Relaxed structures: amorphous Ti74Pb26 oxide

A learned potential made each cell by melting and quenching, and DFT then relaxed it at 0 K.

A cell of the glass, with its volume free (O63Pb9Ti27), relaxed in r2SCAN+rVV10:
99
Lattice="10.8424 0 0 0 10.8424 0 0 0 10.8424" pbc="T T T"
O 3.288 2.825 0.131
O 8.501 7.077 0.19
O 2.688 0.28 0.424
O 6.466 4.961 0.414
O 0.81 9.081 0.484
O 6.496 8.752 0.638
Ti 7.807 3.73 0.768
O 7.089 2.121 0.883
Pb 0.077 5.726 1.076
O 1.155 2.658 1.272
Ti 3.027 7.001 1.288
O 2.443 5.251 1.352
O 3.511 8.985 1.442
O 9.425 9.684 1.392
O 9.495 4.016 1.679
Ti 8.159 8.106 1.74
O 4.786 6.873 1.83
Ti 2.806 3.485 1.865
Pb 10.287 1.526 2.007
O 5.08 10.754 2.073
Ti 5.39 8.995 2.215
Ti 3.074 0.014 2.337
O 4.598 4.046 2.379
Ti 5.823 5.373 2.354
Ti 0.323 8.938 2.396
O 1.656 7.578 2.474
O 9.775 7.513 2.574
O 3.346 1.753 2.726
O 7.293 6.755 2.739
O 1.197 10.601 2.656
O 7.282 4.116 2.752
Pb 5.844 1.999 2.949
O 7.144 9.156 3.01
Ti 9.01 4.434 3.508
O 1.946 3.679 3.635
O 10.756 5.416 3.594
O 4.993 8.417 4.027
O 3.477 10.424 4.225
O 9.446 2.949 4.282
O 5.605 5.801 4.263
O 0.134 8.811 4.3
Ti 10.102 7.092 4.538
Ti 6.633 7.511 4.464
Pb 8.863 10.568 4.703
Pb 2.567 8.082 4.832
Ti 1.368 4.86 4.931
O 8.662 5.656 4.909
O 6.019 0.884 5.042
O 8.528 8.157 4.999
Pb 2.374 1.776 5.052
O 0.038 1.035 5.442
O 3.093 5.398 5.451
Ti 4.908 10.208 5.507
O 0.618 6.572 5.667
Ti 4.92 4.977 5.896
O 6.409 9.201 5.895
Ti 10.029 2.433 6.082
O 4.51 3.125 6.097
O 0.864 3.582 6.113
O 8.206 1.683 6.19
O 6.757 3.99 6.233
O 6.721 6.79 6.247
Ti 6.197 2.06 6.498
O 3.558 9.336 6.648
Ti 8.007 5.312 6.676
Ti 7.854 8.398 6.877
O 4.708 0.626 7.01
O 8.756 10.049 6.997
O 9.399 4.185 7.141
O 9.073 7.017 7.271
O 4.832 5.523 7.614
Ti 8.5 0.778 8.03
O 9.989 1.886 8.003
Ti 3.46 10.518 8.08
O 6.79 1.503 8.198
Pb 3.085 3.637 8.167
Pb 1.105 7.371 8.317
O 7.528 5.534 8.635
O 2.758 1.331 8.732
O 7.276 8.317 8.697
O 1.902 9.634 8.841
Ti 10.072 3.73 8.873
O 5.224 3.55 9.21
Ti 5.842 5.241 9.272
O 10.294 5.665 9.286
Ti 8.935 6.935 9.259
O 10.11 8.434 9.283
O 0.901 3.29 9.478
O 4.453 9.693 9.453
O 8.59 10.753 9.649
Ti 5.841 8.464 9.802
O 5.128 6.872 9.877
O 8.787 3.424 10.039
Pb 5.359 1.523 10.232
Ti 1.728 1.865 10.447
O 2.534 7.415 10.422
Ti 10.038 9.989 10.473
O 0.124 0.723 10.618
Ti 2.456 9.369 10.582

A cell of the glass, with its volume free (O64Pb10Ti27), relaxed in r2SCAN+rVV10:
101
Lattice="10.9137 0 0 0 10.9137 0 0 0 10.9137" pbc="T T T"
Pb 4.751 0.431 0.085
O 5.432 2.886 0.211
Ti 7.549 8.109 0.201
Ti 4.414 4.517 0.735
O 3.325 8.789 0.896
O 8.986 9.097 1.027
O 8.495 3.602 1.078
O 6.037 7.764 1.112
O 0.566 10.651 1.14
Pb 1.261 5.378 1.436
O 8.626 6.423 1.36
Ti 1.597 9.063 1.358
O 6.288 4.885 1.537
O 6.86 1.008 1.615
Ti 6.87 3.005 1.593
O 3.625 6.074 1.605
Ti 8.377 10.828 1.714
O 0.82 7.596 2.053
Ti 4.399 7.632 2.095
O 1.452 2.197 2.187
O 4.241 3.338 2.37
Ti 7.127 6.128 2.664
O 9.677 0.624 2.751
Ti 9.924 7.486 2.857
O 4.711 0.39 3.03
Ti 0.859 0.648 2.957
O 1.978 10.059 3.006
O 7.382 10.065 3.158
O 6.919 2.607 3.372
Ti 2.87 3.012 3.378
O 1.945 4.586 3.392
O 5.671 6.962 3.426
O 8.103 7.652 3.353
O 3.687 8.456 3.553
Ti 6.366 0.755 3.693
O 10.284 9.089 3.729
O 10.418 6.145 3.836
Pb 9.33 3.009 3.92
O 7.807 5.036 3.943
Ti 3.623 10.224 4.108
O 2.486 1.22 4.223
Ti 6.952 8.491 4.562
O 0.14 0.893 4.723
Ti 9.528 10.41 4.721
O 8.118 0.807 4.945
O 5.603 9.823 4.936
O 3.174 3.388 5.305
Pb 1.182 5.424 5.31
O 5.666 1.539 5.491
O 8.262 9.153 5.538
O 0.396 3.383 5.662
Pb 4.451 6.516 5.719
O 6.827 6.919 5.715
Ti 1.612 1.973 5.808
Ti 7.412 5.011 5.752
O 3.315 10.045 5.906
O 8.206 3.196 5.952
O 5.598 4.522 6.001
O 10.425 9.974 6.325
Pb 1.338 8.584 6.357
Ti 7.368 1.51 6.525
Ti 4.63 2.877 6.504
O 8.787 5.525 6.848
O 3.223 1.567 6.921
Ti 5.059 9.982 6.89
O 5.225 8.297 7.275
O 0.82 1.37 7.368
O 6.739 10.758 7.444
Pb 8.422 7.693 7.534
O 6.327 2.643 7.587
O 8.865 1.123 7.836
Pb 9.918 3.696 7.757
O 3.45 6.139 7.795
Ti 10.475 0.06 7.886
O 0.078 7.237 7.905
O 1.438 9.887 8.112
Ti 2.57 0.443 8.328
O 4.236 3.482 8.3
O 1.428 4.104 8.387
O 4.173 10.458 8.513
O 9.398 9.698 8.944
Ti 2.922 4.775 8.953
Ti 7.653 0.082 9.212
Ti 5.935 3.341 9.303
Pb 4.362 7.554 9.372
O 7.546 4.175 9.505
O 0.162 0.529 9.625
Ti 0.43 6.92 9.588
O 6.515 1.368 9.652
O 2.719 1.246 9.946
O 2.094 6.401 9.95
O 7.776 6.809 9.898
O 4.989 5.152 10.011
O 10.171 5.464 10.114
O 6.896 9.517 10.092
O 0.472 8.531 10.576
Ti 10.288 10.116 10.57
Pb 0.983 2.47 10.669
O 8.801 0.444 10.844
Ti 8.51 5.186 10.763
O 2.812 4.016 10.875

A cell of the glass, with its volume free (O63Pb9Ti27), relaxed in r2SCAN+rVV10:
99
Lattice="10.8568 0 0 0 10.8568 0 0 0 10.8568" pbc="T T T"
O 6.184 1.687 0.053
Pb 10.377 2.517 0.134
Ti 2.963 4.055 0.305
Ti 8.198 5.746 0.345
Ti 4.534 1.04 0.386
O 5.054 4.258 0.38
O 3.347 5.907 0.424
Pb 7.282 8.995 0.36
O 1.061 0.602 0.512
Ti 10.816 10.061 0.506
O 0.69 6.674 0.73
O 3.347 2.313 0.961
Ti 6.454 3.292 1.038
O 9.131 10.813 1.18
O 9.684 4.817 1.358
O 8.265 7.215 1.446
O 2.896 8.305 1.582
O 1.841 4.345 1.82
O 4.718 10.76 1.795
O 8.35 2.534 1.95
O 7.159 4.9 1.986
Ti 0.425 5.472 2.042
O 5.775 8.131 2.116
O 0.269 9.311 2.16
Ti 4.335 9.084 2.625
Ti 8.622 0.827 2.654
Pb 1.748 1.445 2.673
O 5.68 2.544 2.652
Ti 6.968 6.806 2.99
Ti 1.602 8.512 3.023
Ti 8.735 4.11 3.064
O 7.075 0.131 3.16
O 2.577 10.183 3.227
O 0.389 6.887 3.377
O 10.517 4.198 3.629
Ti 5.458 1.014 3.752
Pb 4.286 4.316 3.841
O 9.882 0.401 3.947
O 8.4 5.746 3.923
O 7.877 8.047 3.921
O 5.551 6.297 4.045
O 3.485 7.972 4.014
O 3.718 1.737 4.284
O 4.873 10.041 4.332
O 8.121 3.068 4.478
Ti 9.673 7.056 4.463
O 1.281 8.929 4.918
O 1.78 3.357 5.019
Ti 3.066 9.858 5.217
Ti 10.725 10.24 5.214
O 1.487 0.456 5.358
O 6.192 1.369 5.401
O 9.706 8.668 5.379
Pb 7.32 9.613 5.437
Ti 0.185 4.089 5.519
Ti 4.578 7.233 5.518
O 5.68 3.968 5.708
O 10.272 5.942 5.743
Ti 2.658 1.856 5.813
Ti 7.179 2.888 5.967
O 10.224 2.662 6.139
O 3.868 5.726 6.249
O 6.123 7.778 6.25
O 3.481 8.579 6.449
O 3.609 0.345 6.6
Pb 1.458 6.979 6.899
O 10.108 10.716 6.888
O 3.406 3.006 7.117
O 7.945 4.358 7.206
O 1.035 4.618 7.262
O 8.099 1.767 7.436
Ti 4.787 4.31 7.375
Ti 10.091 1.656 7.713
Pb 7.663 6.757 7.686
Pb 5.621 0.528 7.879
O 1.247 1.878 7.875
O 5.954 2.893 8.059
O 10.474 8.095 8.098
O 7.789 9.394 8.239
Ti 1.989 3.585 8.335
O 5.673 5.649 8.308
Ti 9.492 9.643 8.494
Ti 7.805 3.314 8.624
Pb 2.085 10.593 8.617
O 9.681 3.017 8.915
O 3.587 4.468 9.101
O 1.561 6.706 9.229
O 10.142 0.392 9.309
O 3.981 0.373 9.664
O 9.351 6.137 9.831
Ti 10.755 7.351 9.839
O 4.129 7.669 9.76
Ti 4.929 5.979 10.018
O 1.479 3.56 10.141
O 9.562 8.863 10.321
O 7.619 3.968 10.41
O 1.214 8.92 10.397
O 6.588 6.586 10.498
Ti 2.568 7.499 10.678

A cell of the glass, with its volume free (O64Pb10Ti27), relaxed in r2SCAN+rVV10:
101
Lattice="10.8842 0 0 0 10.8842 0 0 0 10.8842" pbc="T T T"
Ti 3.573 0.614 0.117
O 10.628 10.793 0.236
O 4.957 10.214 0.37
Ti 5.303 3.68 0.541
Pb 3.431 8.096 0.486
O 0.76 2.727 0.595
Pb 6.775 7.28 0.698
Ti 10.359 6.963 0.789
O 1.101 7.921 0.916
O 2.369 10.248 0.889
Pb 1.966 4.6 1.018
Pb 8.351 10.864 1.007
O 6.182 1.901 1.217
Pb 9.373 3.96 1.332
O 6.842 4.583 1.27
Ti 0.551 9.638 1.432
O 8.746 6.592 1.65
O 3.693 1.23 1.94
O 9.772 8.865 1.913
O 0.304 5.617 2.42
O 5.333 6.492 2.439
O 4.665 3.713 2.454
O 7.088 8.81 2.486
O 3.401 8.757 2.698
Ti 5.582 1.732 2.84
Ti 3.081 10.533 2.876
Ti 6.207 5.066 2.987
O 1.064 10.252 3.05
O 7.45 0.736 3.294
O 9.852 2.423 3.267
Ti 8.673 7.841 3.292
O 5.057 10.765 3.436
O 1.79 3.139 3.524
O 2.742 5.718 3.561
O 6.909 3.127 3.684
Ti 3.328 3.943 3.944
O 7.596 6.229 3.924
Ti 6.833 10.059 3.94
Ti 0.896 6.261 4.07
O 10.336 7.478 4.075
Ti 8.369 2.255 4.35
Pb 4.083 7.404 4.376
Ti 0.16 3.226 4.524
O 2.827 0.088 4.677
O 4.58 2.32 4.672
O 8.263 9.046 4.654
O 5.397 5.041 4.781
Pb 0.283 9.464 5.093
O 0.525 4.933 5.168
O 9.118 3.621 5.39
O 1.783 7.621 5.457
Ti 4.268 0.575 5.641
O 6.19 10.804 5.591
O 8.647 0.954 5.687
Ti 7.027 6.06 5.702
O 3.281 4.14 5.757
O 0.411 2.134 5.878
Ti 5.122 3.568 6.146
O 6.276 7.549 6.357
O 8.583 6.117 6.638
O 6.725 4.463 6.749
O 3.941 9.859 6.738
O 5.84 1.923 6.945
Ti 7.304 0.567 7.09
O 3.28 1.4 7.07
Ti 10.238 1.085 7.193
Ti 8.843 4.358 7.21
O 3.868 7.056 7.236
O 0.848 10.832 7.294
Ti 2.013 7.534 7.449
Ti 5.012 8.514 7.399
Pb 1.921 3.496 7.538
O 8.455 2.383 7.644
O 0.104 7.557 7.667
O 10.553 4.715 7.772
O 6.521 9.849 7.776
O 4.401 3.727 7.931
O 9.006 10.736 7.857
Pb 8.684 8.452 8.148
Ti 2.509 10.777 8.095
O 2.362 8.96 8.542
O 10.835 2.063 8.589
O 1.852 6.086 8.676
Ti 5.01 2.07 8.779
Pb 5.474 5.583 8.825
Ti 0.035 6.126 8.887
O 4.323 0.305 9.104
O 6.744 1.054 9.138
O 8.371 4.467 9.083
O 5.169 8.405 9.229
Ti 7.965 2.707 9.384
O 1.98 0.803 9.691
O 6.194 3.365 9.71
Ti 6.002 10.078 9.667
O 9.777 7.392 10.005
Ti 0.249 1.515 10.338
O 7.545 9.402 10.311
O 4.034 2.422 10.446
O 9.123 2.083 10.642
O 0.106 5.414 10.724
O 4.453 5.127 10.82

A cell of the glass, with its volume free (O63Pb9Ti27), relaxed in r2SCAN+rVV10:
99
Lattice="10.8705 0 0 0 10.8705 0 0 0 10.8705" pbc="T T T"
O 6.682 3.711 0.004
Ti 9.431 1.224 0.176
O 0.279 1.702 0.552
O 4.365 2.81 0.655
Ti 10.36 6.253 0.653
Ti 6.183 2.121 0.82
O 2.276 9.86 0.795
O 8.527 5.731 0.863
O 5.076 9.224 0.865
O 7.682 0.98 1.046
O 4.99 5.686 1.019
Ti 6.703 10.086 1.114
O 9.767 10.386 1.112
O 9.217 3.106 1.19
O 10.339 8.052 1.165
O 2.841 7.728 1.503
O 2.131 2.886 1.593
O 3.8 0.381 1.792
Ti 0.183 3.225 1.804
O 0.238 5.109 1.869
Pb 2.798 5.551 2.147
O 7.639 8.721 2.107
Ti 3.6 9.207 2.274
Ti 3.728 2.124 2.495
Pb 0.889 0.247 2.558
O 5.807 2.17 2.595
Pb 6.524 6.556 2.681
Ti 9.364 8.798 2.693
O 6.199 10.593 3.166
O 0.134 2.668 3.439
O 4.849 8.324 3.416
O 3.91 3.727 3.533
O 9.626 7.469 3.782
O 2.558 9.673 3.793
O 9.767 10.208 3.869
O 2.882 1.425 3.996
Ti 6.756 1.322 4.149
O 6.609 4.618 4.101
O 8.445 1.924 4.256
Pb 8.813 4.157 4.549
Ti 5.834 9.398 4.541
Ti 5.099 4.018 4.872
O 6.975 8.026 4.955
O 5.609 2.147 5.216
O 4.066 5.596 5.321
Ti 2.619 10.839 5.295
Ti 9.259 0.241 5.431
O 0.888 0.522 5.372
Pb 1.563 2.832 5.409
O 7.392 10.777 5.435
Pb 10.854 7.991 5.768
O 4.577 9.96 5.777
O 3.116 1.443 6.621
O 7.875 3.66 6.59
Ti 7.255 7.352 6.603
O 9.764 9.833 6.633
O 9.698 1.64 6.771
O 6.304 5.847 6.785
O 9.017 6.854 6.774
O 4.834 3.801 6.859
O 2.267 9.662 6.901
Ti 4.218 5.778 7.098
O 4.237 7.591 7.364
O 10.378 4.379 7.454
Ti 3.909 9.349 7.551
Ti 4.49 1.991 7.737
Ti 9.225 3.089 7.763
Ti 6.537 4.14 7.838
O 2.65 5.249 7.903
O 6.806 8.472 7.925
Pb 0.584 0.199 8.085
O 0.51 6.635 8.182
O 6.343 2.367 8.277
Pb 7.234 10.804 8.326
O 4.692 0.036 8.403
Ti 9.734 6.122 8.374
O 8.037 4.873 8.863
O 5.291 5.246 8.993
O 3.845 2.864 9.107
Ti 1.458 5.173 9.234
O 1.198 3.302 9.366
O 3.379 8.975 9.542
O 9.5 0.021 9.558
O 9.033 2.543 9.589
O 9.181 7.478 9.664
O 0.534 9.147 9.734
O 2.607 0.879 10.039
O 10.283 5.036 10.043
Pb 6.752 7.334 9.984
Ti 2.442 2.651 10.469
Ti 9.701 9.212 10.457
O 7.582 9.475 10.488
Ti 4.737 4.513 10.587
O 2.843 4.715 10.608
O 1.239 6.616 10.628
Ti 1.99 8.371 10.631
Ti 3.888 10.611 10.591
Ti 8.526 4.185 10.67
O 5.598 0.583 10.779

A cell of the glass, with its volume free (O64Pb10Ti27), relaxed in r2SCAN+rVV10:
101
Lattice="10.9938 0 0 0 10.9938 0 0 0 10.9938" pbc="T T T"
Ti 0.146 9.882 0.435
O 5.09 7.181 0.455
O 7.032 5.441 0.606
O 10.884 7.935 0.558
O 4.285 4.844 0.715
Pb 5.916 2.005 0.761
O 7.592 0.43 0.947
O 8.381 7.901 0.91
O 10.839 2.392 1.131
O 8.238 3.116 1.127
O 1.942 9.434 1.161
Ti 9.213 1.438 1.437
Pb 6.381 9.073 1.442
Pb 2.638 0.628 1.57
O 2.266 6.662 1.734
Pb 0.87 4.59 1.823
Ti 4.082 6.379 1.836
O 10.236 10.608 1.767
Ti 9.796 7.476 2.195
O 9.887 5.7 2.313
O 5.018 0.694 2.546
O 4.094 8.183 2.718
Ti 2.124 8.375 2.792
Pb 7.504 4.922 3.036
O 0.334 8.105 3.162
O 9.25 1.444 3.279
O 4.69 5.533 3.335
O 8.792 8.201 3.588
O 2.189 10.237 3.614
O 6.769 2.746 3.663
O 6.188 8.17 4.04
Ti 5.443 1.457 4.094
Pb 10.301 10.102 4.128
O 1.99 4.845 4.531
O 2.544 7.535 4.453
O 4.198 2.89 4.555
Ti 8.329 2.051 4.686
Ti 4.417 7.844 4.683
Ti 3.715 4.685 4.768
O 8.962 3.767 4.966
O 6.944 0.712 5.079
Ti 7.581 7.887 5.119
O 4.321 0.622 5.341
O 7.868 6.084 5.265
Ti 2.677 10.632 5.305
O 1.965 1.362 5.663
O 4.499 6.259 5.728
O 9.382 0.927 5.826
O 4.017 9.163 5.835
Pb 1.12 6.594 5.922
O 8.545 9.331 5.94
O 1.572 9.541 6.309
Ti 3.591 2.131 6.411
Ti 8.169 4.668 6.431
Ti 7.862 10.882 6.54
Pb 0.127 2.503 6.638
O 3.703 4.132 6.633
O 6.449 7.833 6.678
O 7.896 2.712 7.04
O 6.313 4.631 7.172
O 6.3 10.335 7.432
O 5.155 1.906 7.515
O 9.419 5.184 7.534
Ti 4.751 5.609 7.471
O 2.824 7.181 7.606
Ti 2.983 8.991 7.628
O 3.401 0.13 7.661
O 1.065 4.628 7.876
Pb 10.668 9.818 7.899
O 2.58 2.406 8.016
O 8.605 0.096 8.228
Ti 6.557 2.838 8.175
Ti 6.33 8.373 8.373
O 0.384 1.151 8.489
Ti 5.106 0.059 8.697
O 4.526 9.14 8.709
O 5.551 6.655 8.868
Ti 10.686 5.369 9.027
O 10.843 7.206 8.973
O 8.024 7.913 8.955
O 1.81 9.671 8.98
Ti 2.261 0.756 9.138
Ti 2.333 4.007 9.089
O 4.036 4.766 9.113
O 6.617 1.325 9.444
O 9.916 3.568 9.681
O 6.764 4.01 9.673
O 6.543 9.81 9.98
Ti 8.017 10.965 9.955
O 3.892 0.618 10.145
O 9.68 9.657 10.148
Ti 10.956 2.134 10.243
O 1.864 2.607 10.249
O 1.197 5.12 10.306
Pb 2.008 7.425 10.3
Ti 9.265 7.724 10.251
O 9.348 5.816 10.419
O 9.425 1.142 10.511
Ti 5.466 5.562 10.531
O 1.041 0.362 10.733
Ti 8.248 4.344 10.742
